Relaxed structures from a DFT study of F on C's site in B4C (Cm)

They can include metastable forms and reference structures, such as a clean host or a free molecule. Learned potentials proposed many of the starting structures, and made any amorphous part.

A periodic cell (B252C62F, charge +1), relaxed in r2SCAN:
315
Lattice="1.4589 0 13.2618 -10.6971 -8.391 -4.4211 10.6971 -8.391 4.4211" pbc="T T T"
B -8.311 -9.27 -3.089
B -8.362 -7.458 -3.107
B -5.305 -9.908 -2.158
B -5.646 -6.938 -2.132
B -4.454 -11.276 -1.633
B -8.857 -8.369 -1.644
B -4.58 -5.61 -1.611
B -6.272 -11.213 -1.495
B -6.381 -5.486 -1.534
F -4.682 -8.816 -1.267
B -6.692 -7.889 -1.292
B -2.24 -5.589 -0.861
B -2.186 -11.217 -0.847
C -7.78 -8.357 -0.422
C -3.584 -5.607 -0.352
C -3.523 -11.219 -0.332
C -2.639 -13.998 -0.023
B 0 -11.181 0
C -2.583 -8.416 0.012
B -0.005 -5.591 0.001
C -2.645 -2.802 -0.028
B -4.25 -8.48 0.098
B 0.839 -15.334 0.514
B -3.492 -12.574 0.531
B 0.867 -12.613 0.52
B -7.807 -9.715 0.468
B 0.868 -9.738 0.524
B -7.855 -7.009 0.494
B -3.49 -6.955 0.519
B 0.876 -7.023 0.524
B -3.512 -4.239 0.522
B 0.871 -4.153 0.523
B 0.879 -1.433 0.517
B -3.438 -9.902 0.587
B -1.997 -14.894 1.348
B 2.365 -12.043 1.324
B -6.348 -10.297 1.331
B 2.374 -10.262 1.342
B -6.366 -6.479 1.322
B 2.386 -6.485 1.344
B 2.381 -4.682 1.347
B -1.998 -3.704 1.34
B -1.99 -1.903 1.343
B -0.58 -15.881 1.433
B -1.988 -13.094 1.351
B -0.57 -12.092 1.434
B -0.558 -10.279 1.444
B -4.925 -9.338 1.441
B -1.963 -9.305 1.378
B -4.956 -7.5 1.392
B -1.978 -7.494 1.352
B -0.564 -6.498 1.437
B -0.572 -4.683 1.433
B -0.563 -0.913 1.434
B -7.784 -9.748 2.243
B 0.925 -15.35 2.269
B -3.426 -12.572 2.28
B 0.947 -12.597 2.267
B 5.299 -12.533 2.265
B -3.406 -9.831 2.306
B 0.944 -9.754 2.276
B 5.319 -9.807 2.269
B -7.793 -7.016 2.253
B -3.432 -6.977 2.265
B 0.95 -7.008 2.275
B 5.322 -6.974 2.27
B 5.331 -4.254 2.271
B -3.435 -4.223 2.269
B 0.945 -4.163 2.272
B 0.965 -1.415 2.27
B -2.554 -13.993 2.795
B 1.82 -11.173 2.788
B -2.548 -8.394 2.801
B 6.197 -8.392 2.788
B 1.822 -5.585 2.792
B -2.554 -2.802 2.789
B 0.027 -11.183 2.907
B -4.352 -8.402 2.898
B 4.398 -8.389 2.901
B 0.024 -5.588 2.907
C 1.072 -13.972 3.089
C -3.298 -11.203 3.116
C 5.446 -11.175 3.099
C -7.665 -8.385 3.082
C 1.07 -8.38 3.102
C -3.307 -5.603 3.091
C 5.45 -5.611 3.104
C 1.086 -2.785 3.093
B -0.27 -13.976 3.572
B -4.642 -11.203 3.592
B 4.104 -11.164 3.583
B -9.011 -8.397 3.56
B -0.269 -8.383 3.587
B 8.48 -8.396 3.569
B -4.646 -5.585 3.579
B 4.107 -5.612 3.584
B -0.257 -2.797 3.577
C -1.605 -13.986 4.083
C -5.985 -11.185 4.079
C 2.764 -11.174 4.082
C -1.609 -8.388 4.093
C 7.144 -8.396 4.08
C -5.985 -5.59 4.075
C 2.768 -5.587 4.082
C -1.6 -2.801 4.076
B 1.927 -13.97 4.421
C 3.646 -13.931 4.391
B -2.428 -11.194 4.432
C -0.698 -11.186 4.401
B 6.32 -11.186 4.418
B -6.807 -8.39 4.412
C -5.075 -8.39 4.39
B 1.941 -8.382 4.422
C 3.675 -8.384 4.396
B -2.436 -5.596 4.419
C -0.701 -5.592 4.399
B 6.322 -5.606 4.425
B 1.968 -2.775 4.405
C 3.704 -2.794 4.394
B -1.557 -12.627 4.949
B -5.934 -9.827 4.942
B 2.814 -9.816 4.946
B 7.197 -9.754 4.944
B -5.935 -6.953 4.938
B 7.193 -7.04 4.948
B 2.814 -6.948 4.948
B -1.562 -4.158 4.946
B 2.825 -4.224 4.939
B 2.799 -12.528 4.951
B -1.56 -9.751 4.952
B -1.561 -7.027 4.951
B -0.045 -15.88 5.758
B 1.381 -14.9 5.838
B 4.322 -13.068 5.761
B -0.05 -12.087 5.769
B -0.051 -10.285 5.769
B -7.381 -9.302 5.846
B -4.425 -9.291 5.765
B 4.325 -9.286 5.766
B -7.379 -7.484 5.845
B -4.426 -7.49 5.763
B 4.323 -7.486 5.768
B -0.051 -6.488 5.769
B -0.05 -4.685 5.765
B 1.381 -3.685 5.84
B 4.335 -3.702 5.766
B 1.405 -1.856 5.819
B -0.037 -0.894 5.751
B 1.367 -13.075 5.858
B -3.001 -12.1 5.858
B 5.747 -12.09 5.85
B -3.003 -10.282 5.858
B 5.75 -10.276 5.852
B 1.37 -9.293 5.855
B 1.369 -7.476 5.855
B -3.006 -6.503 5.854
B 5.75 -6.508 5.857
B -3.009 -4.686 5.854
B 5.754 -4.693 5.857
B -1.484 -12.613 6.696
B 2.887 -12.556 6.695
B -5.864 -9.811 6.693
B -1.49 -9.766 6.699
B 2.886 -9.806 6.694
B 7.269 -9.768 6.693
B -5.864 -6.965 6.684
B -1.49 -7.015 6.699
B 2.886 -6.96 6.696
B 7.265 -7.023 6.697
B -1.493 -4.172 6.697
B 2.892 -4.209 6.687
B 3.771 -13.981 7.199
B -0.61 -11.188 7.214
B -4.992 -8.389 7.211
B 3.761 -8.384 7.213
B -0.616 -5.592 7.215
B 3.772 -2.79 7.202
B 1.973 -13.989 7.315
B -2.404 -11.193 7.321
B 6.345 -11.187 7.322
B -6.789 -8.386 7.314
B 1.961 -8.383 7.326
B 10.727 -8.388 7.328
B -2.418 -5.602 7.333
B 6.345 -5.599 7.327
B 1.975 -2.781 7.307
C -1.355 -13.989 7.519
C -5.726 -11.178 7.534
C 3.016 -11.181 7.517
C -1.374 -8.393 7.528
C 7.396 -8.397 7.521
C -5.749 -5.58 7.491
C 3.01 -5.581 7.52
C -1.351 -2.796 7.513
B 1.675 -11.187 7.995
B -2.717 -8.364 8.002
B 6.052 -8.389 7.996
B 1.668 -5.596 8.001
C 0.338 -11.191 8.503
C -4.057 -8.374 8.523
C 4.713 -8.383 8.499
C 0.328 -5.601 8.507
B -0.478 -13.997 8.834
C 1.253 -13.993 8.809
C -3.115 -11.197 8.812
B 3.888 -11.18 8.834
C 5.622 -11.183 8.81
C -7.512 -8.382 8.803
C 1.232 -8.384 8.818
B 8.269 -8.392 8.839
C 10.001 -8.388 8.814
B -4.898 -5.551 8.812
C -3.162 -5.609 8.835
B 3.884 -5.587 8.84
C 5.619 -5.592 8.817
B -0.494 -2.805 8.84
C 1.244 -2.796 8.808
B -4.851 -11.175 8.852
B -0.505 -8.396 8.851
B 0.396 -15.432 9.359
B -3.989 -12.632 9.363
B 0.389 -12.556 9.358
B 4.759 -12.616 9.357
B 0.391 -9.828 9.362
B 9.146 -9.829 9.36
B -3.962 -9.742 9.372
B 4.764 -9.745 9.359
B -4.07 -7.011 9.379
B 0.356 -6.954 9.376
B 4.756 -7.026 9.364
B 9.141 -6.954 9.364
B 0.383 -4.238 9.364
B 4.76 -4.154 9.367
B -4.005 -4.138 9.357
B 0.381 -1.367 9.361
B 1.901 -14.888 10.179
B 1.899 -13.086 10.177
B -2.47 -12.139 10.171
B 6.269 -12.083 10.179
B -2.441 -10.35 10.156
B 6.274 -10.283 10.179
B 1.899 -9.281 10.179
B 1.881 -7.48 10.184
B -2.562 -6.542 10.24
B 6.269 -6.494 10.184
B -5.541 -6.391 10.216
B -2.509 -4.726 10.198
B 6.27 -4.693 10.186
B 1.892 -3.699 10.182
B 1.89 -1.9 10.182
B -1.048 -14.907 10.268
B -1.047 -13.1 10.264
B 3.315 -12.087 10.265
B 3.32 -10.269 10.266
B -5.412 -10.246 10.305
B -1.045 -9.324 10.279
B 7.701 -9.301 10.27
B -1.095 -7.506 10.299
B 7.697 -7.483 10.272
B 3.31 -6.496 10.273
B 3.316 -4.679 10.276
B -1.069 -3.725 10.277
B -1.066 -1.898 10.272
B 0.466 -15.415 11.11
B 0.463 -12.569 11.107
B 4.828 -12.597 11.1
B 0.474 -9.819 11.11
B 4.836 -9.758 11.108
B 9.223 -9.815 11.107
B 0.44 -6.972 11.123
B 4.829 -7.013 11.112
B 9.216 -6.971 11.112
B 0.454 -4.224 11.113
B 4.836 -4.165 11.119
B 0.453 -1.381 11.11
B 1.336 -13.986 11.624
B 5.71 -11.181 11.624
B 1.338 -8.388 11.63
B 10.095 -8.393 11.625
B 5.706 -5.593 11.63
B 1.329 -2.8 11.629
B -0.458 -13.995 11.742
B 3.911 -11.177 11.738
B 8.297 -8.394 11.741
B 3.91 -5.59 11.745
B -0.468 -2.803 11.742
B -0.446 -8.412 11.756
C 0.606 -11.19 11.93
C 4.964 -8.386 11.937
C 0.572 -5.596 11.95
B 3.606 -13.973 12.394
B 8.002 -11.173 12.399
B 3.622 -8.384 12.416
B 7.997 -5.599 12.41
B 3.621 -2.799 12.412
C 2.275 -13.976 12.92
C 6.666 -11.177 12.911
C 2.283 -8.381 12.921
C 11.046 -8.4 12.916
C 6.656 -5.592 12.917
C 2.282 -2.795 12.918
C 3.183 -11.168 13.23
C 7.57 -8.389 13.233
C 3.19 -5.587 13.237
B 5.835 -8.387 13.257
B 6.708 -9.822 13.781
B 6.71 -6.954 13.782
B 8.216 -9.292 14.603
B 8.219 -7.492 14.602
B 5.229 -12.996 14.653
B 5.263 -9.293 14.69
B 5.265 -7.478 14.691
B 5.272 -3.697 14.708
C 11.283 -8.397 16.357
B 12.15 -8.394 17.677

A periodic cell (B252C62F, charge -1), relaxed in r2SCAN:
315
Lattice="1.4589 0 13.2618 -10.6971 -8.391 -4.4211 10.6971 -8.391 4.4211" pbc="T T T"
B -8.341 -9.307 -3.129
B -8.342 -7.475 -3.13
B -5.675 -9.793 -2.127
B -5.678 -6.99 -2.129
B -8.777 -8.391 -1.65
B -6.371 -11.254 -1.55
B -4.587 -11.144 -1.619
B -4.588 -5.639 -1.62
B -6.371 -5.529 -1.551
B -6.332 -8.392 -1.427
F -4.262 -8.386 -1.233
B -2.238 -11.183 -0.871
B -2.238 -5.6 -0.871
C -7.66 -8.392 -0.468
C -3.571 -11.177 -0.346
C -3.571 -5.607 -0.346
C -2.639 -13.986 -0.027
B -0.01 -11.183 0.005
B -0.01 -5.599 0.004
C -2.639 -2.798 -0.028
B -4.131 -8.391 0.112
C -2.464 -8.392 0.099
B -7.799 -9.715 0.436
B -7.799 -7.068 0.435
B 0.845 -15.349 0.511
B 0.867 -12.618 0.517
B -3.503 -12.545 0.517
B 0.872 -9.748 0.527
B 0.873 -7.035 0.526
B -3.503 -4.238 0.517
B 0.868 -4.164 0.518
B 0.845 -1.435 0.512
B -3.408 -9.869 0.595
B -3.408 -6.914 0.597
B -1.991 -14.885 1.347
B -1.994 -13.08 1.342
B 2.372 -12.055 1.317
B -6.339 -10.297 1.304
B 2.381 -10.273 1.339
B -6.339 -6.485 1.304
B 2.382 -6.509 1.339
B 2.373 -4.727 1.317
B -1.993 -3.702 1.342
B -1.992 -1.898 1.346
B -0.573 -15.879 1.436
B -0.566 -12.097 1.438
B -4.905 -9.311 1.404
B -1.927 -9.301 1.419
B -4.905 -7.472 1.405
B -1.927 -7.481 1.42
B -0.566 -4.686 1.438
B -0.572 -0.904 1.436
B -0.542 -10.288 1.463
B -0.541 -6.495 1.463
B -7.775 -9.754 2.221
B -7.774 -7.028 2.221
B 0.959 -15.37 2.264
B -3.43 -12.563 2.271
B 0.955 -12.611 2.265
B 5.298 -12.554 2.266
B -3.396 -9.819 2.309
B 0.958 -9.766 2.28
B 5.324 -9.813 2.266
B -3.396 -6.963 2.31
B 0.959 -7.016 2.279
B 5.325 -6.971 2.267
B -3.429 -4.22 2.271
B 0.956 -4.171 2.266
B 5.3 -4.229 2.266
B 0.96 -1.412 2.264
B -2.552 -13.983 2.79
B 1.831 -11.187 2.785
B -2.53 -8.391 2.837
B 6.198 -8.392 2.784
B 1.832 -5.596 2.785
B -2.552 -2.8 2.789
B 0.04 -11.195 2.914
B -4.339 -8.392 2.9
B 4.401 -8.392 2.896
B 0.04 -5.589 2.914
C 1.084 -13.986 3.082
C -3.294 -11.198 3.117
C 5.454 -11.18 3.094
C -7.66 -8.391 3.066
C 1.07 -8.391 3.102
C -3.294 -5.584 3.117
C 5.455 -5.603 3.094
C 1.085 -2.796 3.082
B -9.005 -8.391 3.541
B -0.256 -13.987 3.563
B -4.641 -11.192 3.579
B 4.112 -11.2 3.571
B -0.267 -8.391 3.598
B 8.474 -8.391 3.567
B -4.641 -5.59 3.579
B 4.113 -5.582 3.572
B -0.256 -2.795 3.563
C -1.596 -13.983 4.077
C -5.984 -11.189 4.066
C 2.773 -11.186 4.078
C -1.596 -8.391 4.127
C 7.141 -8.392 4.08
C -5.984 -5.593 4.066
C 2.774 -5.596 4.078
C -1.595 -2.8 4.076
B 1.954 -14.001 4.408
C 3.662 -13.959 4.372
B -2.428 -11.194 4.435
C -0.694 -11.189 4.408
B 6.325 -11.188 4.414
B -6.808 -8.391 4.396
C -5.075 -8.391 4.384
B 1.941 -8.392 4.423
C 3.675 -8.391 4.391
B 10.674 -8.392 4.412
B -2.427 -5.588 4.436
C -0.694 -5.593 4.408
B 6.325 -5.596 4.414
B 1.955 -2.782 4.407
C 3.663 -2.824 4.373
B 2.81 -12.552 4.939
B -5.937 -9.827 4.928
B 2.816 -9.829 4.942
B 7.196 -9.753 4.944
B -5.937 -6.956 4.928
B 2.816 -6.954 4.941
B 7.197 -7.031 4.944
B 2.812 -4.231 4.939
B -1.555 -12.628 4.952
B -1.558 -9.756 4.968
B -1.557 -7.026 4.968
B -1.555 -4.154 4.952
B 4.328 -13.079 5.749
B -0.032 -15.884 5.752
B 1.41 -14.926 5.812
B 1.375 -13.094 5.846
B -0.047 -12.096 5.773
B 5.751 -12.094 5.847
B -0.051 -10.292 5.779
B 5.752 -10.279 5.849
B -7.385 -9.3 5.828
B -4.431 -9.292 5.76
B 4.325 -9.291 5.761
B -7.386 -7.483 5.828
B -4.431 -7.49 5.76
B 4.325 -7.491 5.762
B -0.05 -6.49 5.779
B 5.752 -6.505 5.849
B -0.048 -4.686 5.773
B 5.75 -4.69 5.846
B 1.376 -3.689 5.845
B 4.329 -3.703 5.751
B 1.409 -1.857 5.812
B -0.032 -0.898 5.752
B -3.003 -12.101 5.861
B -3.007 -10.284 5.862
B 1.372 -9.301 5.856
B 1.371 -7.483 5.856
B -3.006 -6.499 5.862
B -3.003 -4.682 5.861
B -1.488 -12.612 6.701
B 2.89 -12.569 6.683
B -5.875 -9.815 6.675
B -1.495 -9.768 6.712
B 2.888 -9.815 6.691
B 7.268 -9.767 6.692
B -5.875 -6.966 6.674
B -1.494 -7.015 6.712
B 2.887 -6.968 6.691
B 7.269 -7.016 6.692
B -1.488 -4.171 6.701
B 2.891 -4.213 6.683
B 3.776 -13.991 7.184
B -0.614 -11.191 7.221
B -5.007 -8.391 7.202
B 3.763 -8.391 7.207
B -0.614 -5.591 7.221
B 3.775 -2.791 7.185
B 1.978 -14.003 7.299
B -2.415 -11.187 7.339
B 6.346 -11.188 7.318
B -6.806 -8.391 7.298
B 1.963 -8.392 7.325
B 10.761 -8.391 7.328
B -2.415 -5.597 7.338
B 6.346 -5.596 7.318
B 1.978 -2.78 7.299
C -1.35 -13.989 7.515
C -5.75 -11.2 7.485
C 3.011 -11.192 7.511
C -1.399 -8.391 7.544
C 7.402 -8.391 7.516
C -5.75 -5.582 7.485
C 3.012 -5.59 7.511
C -1.35 -2.793 7.515
B 1.67 -11.19 7.994
B -2.745 -8.391 8.041
B 6.058 -8.391 7.989
B 1.671 -5.592 7.994
C 0.334 -11.185 8.508
C -4.097 -8.391 8.514
C 4.717 -8.391 8.49
C 0.334 -5.598 8.507
B -0.489 -13.981 8.837
C 1.248 -13.99 8.803
B -4.886 -11.223 8.808
C -3.155 -11.182 8.826
B 3.886 -11.184 8.828
C 5.621 -11.183 8.806
C -7.533 -8.392 8.786
C 1.23 -8.391 8.817
B 8.281 -8.392 8.831
C 10.017 -8.392 8.81
B -4.888 -5.559 8.809
C -3.155 -5.601 8.824
B 3.886 -5.598 8.828
C 5.622 -5.598 8.806
B -0.489 -2.802 8.838
C 1.248 -2.792 8.803
B -0.514 -8.391 8.859
B 4.76 -12.62 9.349
B 4.76 -4.163 9.349
B 0.385 -15.42 9.356
B -3.999 -12.639 9.354
B 0.385 -12.547 9.361
B -4.063 -9.763 9.38
B 0.363 -9.827 9.374
B 9.154 -9.828 9.358
B 4.763 -9.749 9.354
B -4.065 -7.02 9.38
B 0.364 -6.955 9.374
B 4.764 -7.033 9.354
B 9.154 -6.955 9.357
B 0.384 -4.236 9.361
B -4.001 -4.145 9.354
B 0.384 -1.363 9.356
B 1.893 -14.883 10.174
B 1.895 -13.082 10.175
B -2.509 -12.054 10.194
B 6.27 -12.084 10.175
B -5.528 -10.376 10.202
B 6.273 -10.284 10.176
B -2.568 -10.243 10.224
B 1.889 -9.292 10.174
B 1.889 -7.49 10.174
B -2.568 -6.538 10.22
B 6.274 -6.498 10.176
B -5.53 -6.405 10.201
B -2.511 -4.728 10.194
B 6.27 -4.698 10.175
B 1.895 -3.7 10.175
B 1.892 -1.9 10.174
B -1.061 -14.886 10.267
B -1.069 -13.058 10.273
B 3.316 -12.09 10.259
B 3.316 -10.274 10.26
B -1.081 -9.297 10.299
B 7.706 -9.301 10.262
B -1.081 -7.485 10.298
B 7.706 -7.483 10.262
B 3.317 -6.508 10.26
B 3.315 -4.692 10.259
B -1.069 -3.726 10.273
B -1.061 -1.897 10.268
B 0.455 -15.404 11.105
B 0.457 -12.559 11.11
B 4.828 -12.603 11.093
B 0.457 -9.814 11.12
B 4.834 -9.763 11.104
B 9.225 -9.814 11.106
B 0.457 -6.968 11.12
B 4.834 -7.019 11.104
B 9.225 -6.969 11.105
B 0.457 -4.223 11.11
B 4.828 -4.179 11.093
B 0.455 -1.378 11.105
B 1.334 -13.981 11.622
B 5.709 -11.184 11.62
B 1.355 -8.391 11.623
B 10.1 -8.391 11.622
B 5.709 -5.598 11.62
B 1.334 -2.801 11.623
B -0.464 -13.981 11.738
B 3.909 -11.183 11.732
B 8.301 -8.392 11.735
B 3.909 -5.6 11.732
B -0.464 -2.802 11.738
B -0.402 -8.392 11.789
C 0.578 -11.188 11.947
C 4.968 -8.391 11.931
C 0.578 -5.593 11.947
B 3.615 -13.989 12.415
B 8.002 -11.182 12.405
B 3.629 -8.391 12.42
B 8.003 -5.6 12.404
B 3.615 -2.793 12.414
C 2.274 -13.982 12.918
C 6.665 -11.177 12.905
C 2.29 -8.391 12.923
C 11.053 -8.392 12.913
C 6.665 -5.606 12.905
C 2.274 -2.801 12.918
C 3.18 -11.174 13.226
C 7.575 -8.391 13.229
C 3.181 -5.608 13.226
B 5.84 -8.391 13.252
B 6.713 -9.825 13.776
B 6.714 -6.957 13.777
B 5.236 -13.011 14.645
B 8.219 -9.292 14.599
B 8.22 -7.491 14.599
B 5.239 -3.77 14.646
B 5.27 -9.298 14.686
B 5.27 -7.484 14.686
C 11.271 -8.391 16.347

A periodic cell (B252C62F, atomic moments summing to 0.7 μB), relaxed in r2SCAN:
315
Lattice="1.4589 0 13.2618 -10.6971 -8.391 -4.4211 10.6971 -8.391 4.4211" pbc="T T T"
B -8.35 -9.299 -3.127
B -8.351 -7.482 -3.127
B -5.617 -9.776 -2.171
B -5.617 -7.007 -2.171
B -8.812 -8.391 -1.651
B -4.562 -11.138 -1.612
B -4.562 -5.644 -1.612
B -6.353 -11.222 -1.527
B -6.352 -5.561 -1.527
B -6.494 -8.391 -1.426
F -4.351 -8.391 -1.206
B -2.224 -11.184 -0.859
B -2.224 -5.598 -0.859
C -7.702 -8.391 -0.455
C -3.561 -11.171 -0.339
C -3.561 -5.612 -0.339
C -2.639 -13.983 -0.023
B -0.001 -11.184 0.011
B -0.001 -5.598 0.011
C -2.639 -2.799 -0.023
B -4.143 -8.391 0.138
C -2.48 -8.391 0.095
B 0.843 -15.344 0.512
B 0.871 -12.62 0.525
B -3.501 -12.543 0.523
B -7.809 -9.723 0.459
B 0.88 -9.75 0.534
B -7.809 -7.059 0.458
B 0.88 -7.032 0.533
B -3.501 -4.24 0.523
B 0.871 -4.162 0.525
B 0.843 -1.438 0.513
B -3.409 -9.867 0.603
B -3.408 -6.916 0.603
B -1.992 -14.882 1.349
B -1.991 -13.078 1.347
B 2.378 -12.069 1.333
B -6.34 -10.291 1.32
B 2.389 -10.281 1.348
B -6.339 -6.491 1.32
B 2.389 -6.501 1.347
B 2.377 -4.712 1.333
B -1.991 -3.703 1.347
B -1.992 -1.9 1.349
B -0.575 -15.877 1.437
B -0.563 -12.097 1.443
B -4.904 -9.31 1.425
B -1.926 -9.3 1.42
B -4.904 -7.473 1.426
B -1.927 -7.481 1.421
B -0.563 -4.686 1.444
B -0.574 -0.906 1.438
B -0.538 -10.288 1.467
B -0.538 -6.495 1.466
B -7.778 -9.753 2.237
B -7.778 -7.029 2.236
B 0.953 -15.365 2.266
B -3.427 -12.561 2.277
B 0.956 -12.612 2.274
B 5.309 -12.569 2.276
B -3.392 -9.82 2.318
B 0.964 -9.767 2.286
B 5.327 -9.816 2.274
B -3.392 -6.962 2.318
B 0.964 -7.015 2.285
B 5.326 -6.966 2.275
B -3.426 -4.221 2.277
B 0.955 -4.17 2.274
B 5.309 -4.213 2.276
B 0.953 -1.417 2.267
B -2.55 -13.982 2.794
B 1.834 -11.19 2.794
B -2.525 -8.391 2.842
B 6.199 -8.391 2.792
B 1.834 -5.592 2.794
B -2.55 -2.8 2.794
B 0.042 -11.195 2.92
B -4.334 -8.392 2.912
B 4.403 -8.392 2.906
B 0.042 -5.589 2.92
C 1.084 -13.989 3.09
C -3.291 -11.197 3.123
C 5.454 -11.192 3.1
C -7.663 -8.391 3.077
C 1.078 -8.391 3.107
C -3.291 -5.585 3.123
C 5.454 -5.59 3.1
C 1.084 -2.792 3.09
B -0.257 -13.984 3.573
B -4.638 -11.195 3.588
B 4.114 -11.19 3.584
B -9.008 -8.391 3.555
B -0.259 -8.391 3.602
B 8.474 -8.391 3.57
B -4.638 -5.587 3.588
B 4.114 -5.592 3.584
B -0.257 -2.797 3.573
C -1.596 -13.982 4.083
C -5.982 -11.189 4.073
C 2.776 -11.188 4.087
C -1.589 -8.391 4.129
C 7.142 -8.391 4.087
C -5.982 -5.593 4.073
C 2.776 -5.594 4.087
C -1.597 -2.8 4.083
B 1.954 -14.001 4.413
C 3.67 -13.973 4.385
B -2.423 -11.193 4.44
C -0.69 -11.189 4.412
B 6.326 -11.192 4.421
B -6.806 -8.391 4.403
C -5.072 -8.391 4.391
B 1.945 -8.391 4.429
C 3.679 -8.391 4.4
B 10.674 -8.391 4.414
B -2.423 -5.589 4.44
C -0.69 -5.593 4.412
B 6.326 -5.591 4.421
B 1.954 -2.782 4.413
C 3.67 -2.809 4.385
B 2.817 -12.554 4.943
B -5.935 -9.827 4.934
B 2.819 -9.828 4.95
B 7.196 -9.753 4.949
B -5.936 -6.955 4.933
B 7.196 -7.029 4.949
B 2.817 -4.228 4.943
B -1.553 -12.628 4.957
B -1.552 -9.756 4.97
B -1.552 -7.026 4.97
B 2.818 -6.954 4.95
B -1.553 -4.155 4.958
B -0.034 -15.884 5.757
B 1.406 -14.924 5.823
B 1.379 -13.094 5.85
B 4.333 -13.083 5.758
B -0.044 -12.096 5.778
B -0.045 -10.292 5.783
B -7.384 -9.3 5.834
B -4.428 -9.292 5.763
B 4.329 -9.291 5.769
B -7.385 -7.482 5.834
B -4.429 -7.49 5.763
B 4.328 -7.49 5.769
B -0.045 -6.489 5.782
B -0.045 -4.685 5.778
B 1.379 -3.689 5.85
B 4.333 -3.698 5.759
B 1.406 -1.859 5.823
B -0.033 -0.897 5.757
B -3 -12.099 5.866
B 5.754 -12.098 5.854
B -3.002 -10.282 5.865
B 5.753 -10.281 5.856
B 1.376 -9.3 5.862
B 1.375 -7.482 5.863
B -3.001 -6.501 5.865
B 5.753 -6.501 5.855
B -3 -4.684 5.866
B 5.753 -4.685 5.854
B -1.485 -12.611 6.706
B 2.895 -12.57 6.688
B -5.873 -9.814 6.679
B -1.488 -9.767 6.714
B 2.891 -9.815 6.698
B 7.27 -9.767 6.697
B -5.873 -6.967 6.679
B -1.487 -7.014 6.714
B 2.891 -6.967 6.699
B 7.27 -7.014 6.697
B -1.486 -4.171 6.706
B 2.895 -4.212 6.688
B 3.777 -13.992 7.194
B -0.61 -11.19 7.225
B -5.006 -8.391 7.199
B 3.767 -8.391 7.215
B -0.61 -5.591 7.225
B 3.777 -2.79 7.194
B 1.979 -14.001 7.307
B -2.41 -11.185 7.34
B 6.349 -11.189 7.325
B -6.803 -8.391 7.303
B 1.967 -8.392 7.332
B 10.747 -8.391 7.33
B -2.409 -5.598 7.34
B 6.348 -5.593 7.325
B 1.979 -2.782 7.307
C -1.352 -13.989 7.521
C -5.747 -11.195 7.495
C 3.016 -11.194 7.517
C -1.379 -8.391 7.544
C 7.402 -8.391 7.52
C -5.747 -5.587 7.495
C 3.016 -5.588 7.517
C -1.352 -2.793 7.521
B 1.675 -11.188 8
B -2.728 -8.391 8.014
B 6.059 -8.391 7.996
B 1.675 -5.593 8
C 0.338 -11.184 8.513
C -4.08 -8.391 8.498
C 4.72 -8.391 8.5
C 0.338 -5.599 8.513
B -0.489 -13.98 8.843
C 1.248 -13.989 8.809
B -4.882 -11.213 8.812
C -3.147 -11.173 8.829
B 3.889 -11.186 8.836
C 5.624 -11.185 8.814
C -7.534 -8.391 8.79
C 1.236 -8.391 8.825
B 8.278 -8.391 8.838
C 10.013 -8.391 8.815
B -4.882 -5.569 8.812
C -3.148 -5.609 8.828
B 3.889 -5.597 8.836
C 5.624 -5.596 8.814
B -0.489 -2.802 8.843
C 1.248 -2.793 8.809
B -0.502 -8.391 8.863
B 0.384 -15.419 9.362
B -3.997 -12.626 9.364
B 4.762 -12.621 9.357
B 0.387 -12.546 9.366
B -4.046 -9.755 9.356
B 0.372 -9.827 9.38
B 4.766 -9.75 9.363
B 9.152 -9.828 9.364
B -4.047 -7.027 9.356
B 0.372 -6.955 9.38
B 4.766 -7.032 9.363
B 9.152 -6.955 9.364
B -3.997 -4.156 9.364
B 0.387 -4.236 9.366
B 4.762 -4.162 9.357
B 0.384 -1.363 9.362
B 1.893 -14.883 10.179
B 1.896 -13.083 10.18
B -2.501 -12.051 10.199
B 6.273 -12.086 10.183
B -5.52 -10.339 10.208
B 6.276 -10.286 10.184
B -2.546 -10.241 10.217
B 1.894 -9.292 10.184
B 1.893 -7.489 10.184
B -2.546 -6.541 10.216
B 6.277 -6.496 10.184
B -5.52 -6.443 10.208
B -2.501 -4.731 10.199
B 6.272 -4.695 10.183
B 1.897 -3.699 10.18
B 1.892 -1.899 10.18
B -1.06 -14.885 10.274
B -1.065 -13.056 10.278
B 3.318 -12.092 10.267
B 3.319 -10.276 10.269
B -1.071 -9.293 10.302
B 7.706 -9.3 10.27
B -1.072 -7.489 10.303
B 7.705 -7.482 10.27
B 3.32 -6.506 10.269
B 3.318 -4.691 10.268
B -1.065 -3.726 10.278
B -1.061 -1.898 10.275
B 0.456 -15.403 11.111
B 0.46 -12.558 11.115
B 4.831 -12.605 11.102
B 0.461 -9.815 11.127
B 4.838 -9.764 11.113
B 9.225 -9.813 11.112
B 0.461 -6.967 11.127
B 4.838 -7.017 11.113
B 9.225 -6.969 11.111
B 0.46 -4.224 11.115
B 4.831 -4.177 11.102
B 0.455 -1.379 11.111
B 1.333 -13.981 11.627
B 5.712 -11.188 11.63
B 1.355 -8.391 11.634
B 10.1 -8.391 11.628
B 5.712 -5.594 11.63
B 1.333 -2.801 11.627
B -0.464 -13.98 11.744
B 3.913 -11.185 11.741
B 8.302 -8.391 11.742
B 3.913 -5.598 11.741
B -0.463 -2.803 11.744
B -0.407 -8.391 11.792
C 4.971 -8.391 11.938
C 0.587 -11.189 11.953
C 0.587 -5.593 11.953
B 3.611 -13.982 12.407
B 8.002 -11.184 12.413
B 3.632 -8.391 12.426
B 8.002 -5.598 12.413
B 3.611 -2.799 12.407
C 2.275 -13.98 12.921
C 6.665 -11.187 12.92
C 2.294 -8.391 12.932
C 11.05 -8.391 12.92
C 6.665 -5.596 12.921
C 2.275 -2.802 12.921
C 3.189 -11.18 13.236
C 7.576 -8.391 13.236
C 3.189 -5.601 13.236
B 5.842 -8.391 13.26
B 6.714 -9.827 13.786
B 6.714 -6.955 13.786
B 8.221 -9.292 14.607
B 8.221 -7.49 14.607
B 5.244 -13.041 14.668
B 5.272 -9.299 14.694
B 5.271 -7.483 14.694
B 5.244 -3.741 14.668
C 11.272 -8.391 16.351
